Relaxed structures from a DFT study of interstitial B at the 90° Shockley partial in Si (Fd-3m)

They can include metastable forms and reference structures, such as a clean host or a free molecule. Learned potentials proposed many of the starting structures, and made any amorphous part.

The defect in the dipole's cell (BSi576, charge +1), relaxed in r2SCAN:
577
Lattice="18.8602 -18.9094 0.0129 21.0645 18.9094 -0.0214 0 0 15.3992" pbc="T T T"
Si 19.653 -16.148 0.023
Si 21.84 -15.35 0.022
Si 15.096 -12.971 0.01
Si 21.744 -12.994 0.014
Si 17.314 -12.187 0.015
Si 23.928 -12.168 0.012
Si 10.557 -9.857 0.013
Si 17.271 -9.824 0.011
Si 23.894 -9.829 0.006
Si 19.494 -9.046 0.01
Si 19.516 -6.686 0.01
Si 28.317 -5.972 0.006
Si 8.258 -5.887 0.01
Si 15.069 -5.889 0.004
Si 21.743 -5.903 0.006
Si 28.32 -3.64 -0.002
Si 8.182 -3.514 0.001
Si 15.163 -3.523 0.003
Si 21.841 -3.543 0.005
Si 34.74 -3.547 0.043
Si 3.678 -2.763 0.024
Si 17.435 -2.748 0.004
Si 17.739 -0.399 0.013
Si 36.655 -0.39 0.01
Si 1.093 0.399 0.041
Si 19.98 0.403 -0.004
Si 34.424 0.417 0.011
Si 7.348 2.789 0.003
Si 20.27 2.752 0.006
Si 34.061 2.768 -0.007
Si 13.75 2.9 0.017
Si 29.441 3.357 0.043
Si 22.526 3.539 0.006
Si 15.957 3.617 0.007
Si 36.268 3.578 -0.007
Si 29.41 5.778 0.02
Si 22.629 5.898 0.003
Si 16.017 5.954 0.009
Si 18.227 6.724 0.003
Si 24.879 6.66 0.007
Si 31.636 6.655 -0.003
Si 24.901 9.03 0.004
Si 11.642 9.069 -0.01
Si 18.244 9.072 0.008
Si 27.138 9.81 0.013
Si 13.838 9.857 0.026
Si 20.455 9.855 0.001
Si 20.416 12.211 0.003
Si 27.106 12.19 0.002
Si 15.986 13.008 0.018
Si 22.629 12.993 -0.001
Si 22.533 15.352 0.001
Si 18.067 16.158 0.011
Si 30.508 -2.818 0.077
Si 30.772 -0.494 0.115
Si 3.356 -0.402 0.088
Si 7.633 0.426 0.075
Si 13.802 12.199 0.056
Si 13.348 0.619 0.263
Si 11.136 0.619 1.256
B 31.32 0.423 1.742
Si 11.716 -3.424 1.807
Si 10.584 2.871 1.761
Si 16.341 -16.128 1.945
Si 18.542 -15.338 1.948
Si 18.434 -12.982 1.94
Si 25.031 -12.96 1.923
Si 13.95 -12.209 1.939
Si 20.639 -12.2 1.938
Si 13.916 -9.83 1.929
Si 20.595 -9.846 1.933
Si 27.188 -9.817 1.906
Si 22.8 -9.056 1.934
Si 29.405 -9.086 1.925
Si 9.437 -9.045 1.94
Si 16.151 -9.041 1.939
Si 29.386 -6.763 1.932
Si 16.17 -6.67 1.941
Si 22.812 -6.711 1.932
Si 9.435 -6.64 1.93
Si 18.415 -5.897 1.936
Si 25.025 -5.949 1.925
Si 11.685 -5.823 1.869
Si 25.08 -3.609 1.925
Si 18.511 -3.535 1.938
Si 14.052 -2.697 1.908
Si 20.762 -2.749 1.927
Si 27.652 -0.586 1.934
Si 21.052 -0.4 1.91
Si 33.241 -0.327 1.902
Si 23.334 0.38 1.859
Si 37.716 0.421 1.927
Si 30.731 2.458 1.885
Si 23.648 2.728 1.912
Si 4.085 2.759 1.937
Si 16.971 2.764 1.934
Si 25.958 3.452 1.907
Si 32.885 3.501 1.931
Si 6.236 3.607 1.907
Si 19.199 3.554 1.93
Si 12.717 3.735 1.921
Si 26.015 5.836 1.915
Si 19.301 5.91 1.927
Si 32.786 5.875 1.922
Si 12.739 6.043 1.929
Si 28.282 6.586 1.942
Si 21.528 6.698 1.924
Si 8.349 6.769 1.862
Si 14.95 6.756 1.931
Si 28.283 8.999 1.931
Si 14.948 9.087 1.94
Si 21.558 9.058 1.925
Si 23.785 9.838 1.923
Si 17.145 9.871 1.928
Si 17.102 12.218 1.93
Si 23.756 12.204 1.925
Si 19.299 13.003 1.925
Si 25.98 12.999 1.925
Si 19.197 15.355 1.922
Si 21.389 16.147 1.92
Si 21.084 18.507 1.931
Si 31.553 -5.923 2
Si 4.833 -3.542 1.952
Si 27.297 -2.901 1.953
Si 7.055 -2.709 1.958
Si 33.638 -2.694 1.96
Si 14.528 -0.369 2.008
Si 4.485 0.412 2.007
Si 16.744 0.409 1.958
Si 31.499 -3.566 2.059
Si 6.797 -0.342 2.111
Si 29.82 -0.201 2.791
Si 11.234 -0.34 3.463
Si 9.476 3.685 3.696
Si 26.086 -9.081 3.84
Si 12.781 -9.029 3.847
Si 12.789 -6.629 3.825
Si 34.775 -3.544 3.85
Si 10.655 -2.648 3.754
Si 24.293 -0.426 3.821
Si 36.651 -0.392 3.839
Si 26.526 0.313 3.786
Si 34.398 0.417 3.813
Si 27.053 2.63 3.848
Si 13.691 2.787 3.825
Si 20.28 2.752 3.848
Si 29.454 3.22 3.847
Si 22.537 3.535 3.832
Si 29.416 5.696 3.846
Si 22.639 5.9 3.839
Si 9.457 6.01 3.764
Si 31.628 6.63 3.848
Si 18.21 6.701 3.848
Si 24.891 6.665 3.83
Si 11.648 6.779 3.849
Si 24.918 9.045 3.838
Si 18.234 9.054 3.846
Si 20.445 9.844 3.848
Si 27.16 9.839 3.842
Si 20.408 12.2 3.847
Si 27.149 12.237 3.843
Si 15.999 13.011 3.848
Si 22.618 12.983 3.846
Si 22.514 15.341 3.844
Si 18.095 16.16 3.846
Si 19.658 -16.144 3.875
Si 21.844 -15.344 3.874
Si 15.097 -12.98 3.865
Si 21.741 -12.994 3.864
Si 17.315 -12.195 3.867
Si 23.932 -12.2 3.859
Si 10.551 -9.874 3.862
Si 23.887 -9.858 3.856
Si 17.272 -9.834 3.861
Si 19.494 -9.055 3.86
Si 26.075 -6.756 3.855
Si 19.514 -6.697 3.857
Si 28.293 -6.061 3.866
Si 15.051 -5.865 3.864
Si 21.736 -5.91 3.856
Si 8.321 -5.808 3.862
Si 28.268 -3.758 3.889
Si 21.826 -3.555 3.852
Si 15.12 -3.488 3.869
Si 8.308 -3.392 3.855
Si 3.652 -2.77 3.866
Si 24.051 -2.778 3.851
Si 17.412 -2.737 3.864
Si 3.337 -0.408 3.875
Si 17.718 -0.387 3.916
Si 1.105 0.405 3.857
Si 13.431 0.43 3.9
Si 19.989 0.401 3.862
Si 34.058 2.766 3.865
Si 7.303 2.892 3.858
Si 15.906 3.564 3.853
Si 36.27 3.571 3.855
Si 15.995 5.918 3.853
Si 11.639 9.1 3.854
Si 13.846 9.857 3.861
Si 13.82 12.192 3.88
Si 30.377 -2.837 4.03
Si 7.707 0.601 4.127
Si 29.749 -0.672 4.998
Si 9.911 0.608 5.127
Si 10.453 2.852 5.628
Si 11.705 -3.433 5.74
Si 27.508 -0.672 5.659
Si 25.908 3.496 5.742
Si 28.266 6.592 5.747
Si 8.362 6.744 5.714
Si 16.334 -16.14 5.806
Si 18.536 -15.349 5.805
Si 18.428 -12.992 5.796
Si 25.029 -12.948 5.797
Si 13.956 -12.196 5.787
Si 20.633 -12.209 5.793
Si 20.585 -9.856 5.788
Si 13.92 -9.822 5.772
Si 27.195 -9.833 5.76
Si 9.432 -9.053 5.784
Si 22.79 -9.073 5.782
Si 29.401 -9.071 5.794
Si 16.154 -9.042 5.783
Si 29.393 -6.751 5.806
Si 9.431 -6.65 5.784
Si 16.175 -6.675 5.779
Si 22.792 -6.732 5.785
Si 24.998 -5.976 5.781
Si 31.586 -5.976 5.824
Si 18.418 -5.902 5.781
Si 11.677 -5.831 5.763
Si 4.816 -3.559 5.781
Si 25.021 -3.65 5.791
Si 18.517 -3.543 5.779
Si 27.22 -2.962 5.803
Si 20.764 -2.75 5.778
Si 33.71 -2.779 5.793
Si 7.024 -2.712 5.771
Si 14.012 -2.691 5.818
Si 21.045 -0.4 5.781
Si 33.457 -0.423 5.761
Si 4.319 0.404 5.829
Si 16.587 0.416 5.842
Si 23.28 0.4 5.756
Si 37.747 0.413 5.758
Si 23.617 2.744 5.762
Si 4.088 2.769 5.787
Si 16.959 2.759 5.78
Si 19.195 3.547 5.77
Si 32.886 3.53 5.798
Si 6.244 3.626 5.803
Si 12.666 3.588 5.752
Si 12.71 5.934 5.758
Si 19.299 5.907 5.771
Si 25.994 5.865 5.756
Si 32.798 5.897 5.779
Si 14.917 6.714 5.774
Si 21.53 6.688 5.765
Si 21.556 9.05 5.768
Si 28.276 9.001 5.755
Si 14.932 9.059 5.78
Si 17.139 9.842 5.767
Si 23.785 9.825 5.764
Si 17.106 12.19 5.76
Si 23.75 12.192 5.766
Si 19.301 12.993 5.772
Si 25.972 12.984 5.764
Si 19.206 15.348 5.77
Si 21.4 16.145 5.773
Si 21.134 18.512 5.772
Si 31.575 -3.644 5.882
Si 6.529 -0.376 5.886
Si 14.265 -0.329 5.945
Si 30.669 2.667 5.868
Si 31.312 0.399 6.286
Si 9.815 -0.373 7.312
Si 10.403 -2.682 7.598
Si 26.633 0.345 7.596
Si 9.472 3.673 7.588
Si 9.448 5.995 7.64
Si 19.662 -16.149 7.729
Si 21.846 -15.349 7.726
Si 15.083 -12.989 7.718
Si 21.748 -12.992 7.717
Si 17.303 -12.198 7.72
Si 23.931 -12.165 7.714
Si 10.55 -9.862 7.714
Si 17.263 -9.834 7.714
Si 23.898 -9.825 7.709
Si 19.486 -9.053 7.712
Si 12.786 -9.048 7.697
Si 26.106 -9.047 7.686
Si 12.811 -6.663 7.675
Si 19.506 -6.693 7.713
Si 26.118 -6.709 7.701
Si 8.256 -5.887 7.706
Si 15.065 -5.891 7.705
Si 21.73 -5.908 7.71
Si 28.332 -5.947 7.725
Si 28.374 -3.604 7.737
Si 34.807 -3.627 7.696
Si 8.18 -3.513 7.699
Si 15.16 -3.525 7.704
Si 21.817 -3.549 7.713
Si 3.678 -2.767 7.724
Si 24.043 -2.763 7.709
Si 17.431 -2.749 7.704
Si 17.733 -0.398 7.711
Si 24.357 -0.415 7.657
Si 36.733 -0.406 7.692
Si 19.971 0.406 7.692
Si 34.521 0.373 7.671
Si 27.014 2.691 7.66
Si 34.036 2.714 7.725
Si 7.348 2.787 7.703
Si 20.266 2.755 7.699
Si 13.753 2.9 7.714
Si 29.333 3.427 7.705
Si 22.522 3.542 7.69
Si 15.96 3.618 7.703
Si 36.245 3.558 7.714
Si 29.368 5.821 7.696
Si 22.626 5.9 7.694
Si 16.018 5.957 7.701
Si 31.613 6.647 7.696
Si 11.652 6.737 7.68
Si 18.23 6.724 7.698
Si 24.876 6.662 7.687
Si 24.898 9.031 7.692
Si 11.646 9.057 7.687
Si 18.244 9.073 7.698
Si 13.847 9.835 7.71
Si 20.458 9.85 7.696
Si 27.138 9.802 7.686
Si 13.823 12.169 7.736
Si 20.418 12.206 7.698
Si 27.105 12.185 7.688
Si 16.017 12.95 7.692
Si 22.63 12.987 7.696
Si 22.532 15.347 7.698
Si 18.105 16.139 7.698
Si 30.587 -2.844 7.843
Si 3.362 -0.405 7.795
Si 1.103 0.397 7.756
Si 7.63 0.424 7.776
Si 13.354 0.618 7.962
Si 31.174 -0.62 8.41
Si 11.14 0.617 8.954
Si 33.349 -0.605 9.44
Si 11.716 -3.42 9.506
Si 10.587 2.868 9.46
Si 16.343 -16.141 9.648
Si 18.542 -15.343 9.65
Si 18.433 -12.986 9.641
Si 25.031 -12.966 9.624
Si 13.904 -12.249 9.637
Si 20.639 -12.198 9.638
Si 13.894 -9.857 9.629
Si 20.597 -9.843 9.633
Si 27.187 -9.83 9.605
Si 16.133 -9.059 9.639
Si 29.404 -9.11 9.622
Si 9.431 -9.036 9.637
Si 22.804 -9.047 9.633
Si 29.396 -6.794 9.627
Si 16.159 -6.683 9.641
Si 22.821 -6.698 9.63
Si 9.433 -6.633 9.627
Si 18.403 -5.905 9.638
Si 25.035 -5.92 9.622
Si 11.684 -5.818 9.568
Si 25.113 -3.57 9.623
Si 18.499 -3.541 9.642
Si 33.747 -2.899 9.642
Si 27.327 -2.8 9.648
Si 14.053 -2.694 9.608
Si 20.744 -2.749 9.634
Si 21.014 -0.396 9.624
Si 27.546 -0.442 9.567
Si 23.272 0.397 9.585
Si 37.713 0.406 9.643
Si 23.615 2.743 9.615
Si 4.088 2.755 9.639
Si 16.975 2.769 9.635
Si 32.742 3.389 9.627
Si 25.909 3.494 9.608
Si 6.237 3.602 9.608
Si 19.205 3.558 9.632
Si 12.721 3.732 9.62
Si 32.728 5.806 9.617
Si 19.302 5.916 9.628
Si 25.991 5.869 9.614
Si 12.742 6.038 9.628
Si 28.25 6.638 9.63
Si 21.532 6.695 9.625
Si 8.348 6.759 9.561
Si 14.953 6.751 9.629
Si 28.268 9.031 9.622
Si 14.953 9.08 9.637
Si 21.557 9.056 9.626
Si 23.787 9.832 9.623
Si 17.153 9.857 9.63
Si 17.112 12.2 9.633
Si 23.754 12.2 9.626
Si 19.307 12.991 9.627
Si 25.981 12.989 9.622
Si 19.205 15.341 9.626
Si 21.394 16.139 9.625
Si 21.085 18.499 9.645
Si 31.588 -6.029 9.702
Si 4.831 -3.55 9.652
Si 7.052 -2.712 9.659
Si 14.533 -0.366 9.71
Si 4.484 0.408 9.716
Si 16.751 0.413 9.663
Si 30.382 2.655 9.686
Si 31.58 -3.713 9.75
Si 6.795 -0.345 9.814
Si 29.729 0.362 9.904
Si 11.237 -0.34 11.163
Si 34.265 0.348 11.443
Si 9.477 3.679 11.396
Si 26.085 -9.082 11.535
Si 12.779 -9.022 11.544
Si 26.078 -6.757 11.542
Si 12.79 -6.624 11.523
Si 28.292 -6.062 11.541
Si 28.31 -3.759 11.541
Si 21.83 -3.551 11.549
Si 24.053 -2.761 11.54
Si 10.656 -2.646 11.454
Si 24.281 -0.406 11.525
Si 36.574 -0.413 11.523
Si 26.498 0.371 11.48
Si 34.005 2.719 11.527
Si 13.693 2.789 11.527
Si 36.23 3.542 11.535
Si 9.457 6.003 11.463
Si 31.616 6.649 11.544
Si 24.889 6.671 11.549
Si 11.649 6.768 11.549
Si 24.916 9.049 11.548
Si 27.148 12.239 11.547
Si 19.662 -16.149 11.573
Si 21.845 -15.346 11.573
Si 15.076 -13.002 11.556
Si 21.741 -12.996 11.563
Si 17.299 -12.209 11.561
Si 23.932 -12.201 11.557
Si 10.551 -9.86 11.556
Si 23.887 -9.859 11.553
Si 17.265 -9.844 11.558
Si 19.489 -9.059 11.557
Si 19.513 -6.699 11.555
Si 15.05 -5.863 11.564
Si 21.735 -5.906 11.553
Si 8.32 -5.806 11.563
Si 34.807 -3.604 11.597
Si 15.119 -3.486 11.571
Si 8.307 -3.391 11.555
Si 3.65 -2.777 11.57
Si 17.41 -2.734 11.569
Si 3.331 -0.415 11.583
Si 17.719 -0.384 11.629
Si 1.095 0.399 11.57
Si 13.433 0.431 11.601
Si 19.991 0.405 11.588
Si 26.989 2.699 11.562
Si 20.28 2.756 11.559
Si 7.305 2.888 11.558
Si 22.537 3.539 11.553
Si 29.313 3.464 11.609
Si 15.908 3.568 11.556
Si 29.36 5.847 11.581
Si 15.996 5.922 11.558
Si 22.637 5.903 11.55
Si 18.211 6.704 11.555
Si 11.641 9.086 11.554
Si 18.232 9.058 11.56
Si 13.854 9.822 11.574
Si 20.446 9.842 11.554
Si 27.157 9.843 11.553
Si 13.835 12.144 11.601
Si 20.406 12.198 11.557
Si 16.012 12.965 11.571
Si 22.617 12.979 11.551
Si 22.51 15.336 11.553
Si 18.102 16.149 11.554
Si 30.446 -2.901 11.654
Si 7.71 0.598 11.828
Si 29.844 -0.656 12.016
Si 9.913 0.607 12.828
Si 27.711 -0.64 13.191
Si 10.454 2.852 13.33
Si 11.705 -3.431 13.439
Si 27.271 -2.914 13.436
Si 8.361 6.741 13.412
Si 16.323 -16.144 13.485
Si 18.529 -15.352 13.492
Si 18.425 -12.994 13.489
Si 25.028 -12.951 13.495
Si 13.959 -12.188 13.479
Si 20.632 -12.208 13.488
Si 20.588 -9.852 13.484
Si 13.923 -9.816 13.467
Si 27.192 -9.838 13.455
Si 22.795 -9.065 13.477
Si 29.398 -9.079 13.486
Si 9.434 -9.046 13.486
Si 16.157 -9.038 13.48
Si 29.385 -6.761 13.486
Si 16.179 -6.672 13.477
Si 22.805 -6.719 13.477
Si 9.433 -6.646 13.484
Si 25.014 -5.954 13.466
Si 31.58 -5.994 13.527
Si 18.422 -5.899 13.48
Si 11.679 -5.828 13.462
Si 31.542 -3.669 13.55
Si 4.817 -3.561 13.484
Si 25.064 -3.62 13.463
Si 18.524 -3.54 13.478
Si 33.673 -2.783 13.494
Si 7.025 -2.713 13.473
Si 14.011 -2.689 13.519
Si 20.773 -2.748 13.478
Si 21.078 -0.4 13.501
Si 33.392 -0.425 13.486
Si 4.323 0.403 13.527
Si 16.585 0.418 13.548
Si 23.331 0.396 13.492
Si 37.673 0.401 13.455
Si 31.169 0.453 13.491
Si 23.627 2.745 13.487
Si 4.088 2.767 13.485
Si 16.959 2.76 13.485
Si 30.645 2.76 13.48
Si 19.195 3.548 13.479
Si 25.914 3.501 13.496
Si 32.885 3.549 13.467
Si 6.244 3.624 13.501
Si 12.666 3.589 13.454
Si 12.709 5.934 13.462
Si 19.299 5.908 13.478
Si 25.996 5.872 13.484
Si 32.801 5.913 13.464
Si 28.255 6.635 13.511
Si 14.917 6.712 13.485
Si 21.53 6.689 13.475
Si 28.27 9.029 13.488
Si 14.932 9.056 13.503
Si 21.557 9.05 13.476
Si 17.135 9.847 13.489
Si 23.785 9.825 13.474
Si 17.099 12.197 13.501
Si 23.75 12.192 13.472
Si 19.294 12.998 13.482
Si 25.973 12.983 13.471
Si 19.194 15.355 13.49
Si 21.39 16.146 13.482
Si 21.087 18.509 13.472
Si 6.531 -0.378 13.587
Si 14.263 -0.328 13.648
Si 9.816 -0.373 15.012
Si 10.404 -2.682 15.298
Si 26.877 0.287 15.264
Si 9.472 3.677 15.288
Si 9.447 6 15.34
Si 26.101 -9.054 15.38
Si 12.793 -9.043 15.395
Si 12.814 -6.66 15.373
Si 26.103 -6.719 15.391
Si 24.077 -2.764 15.393
Si 24.503 -0.43 15.356
Si 27.105 2.654 15.374
Si 11.65 6.746 15.381
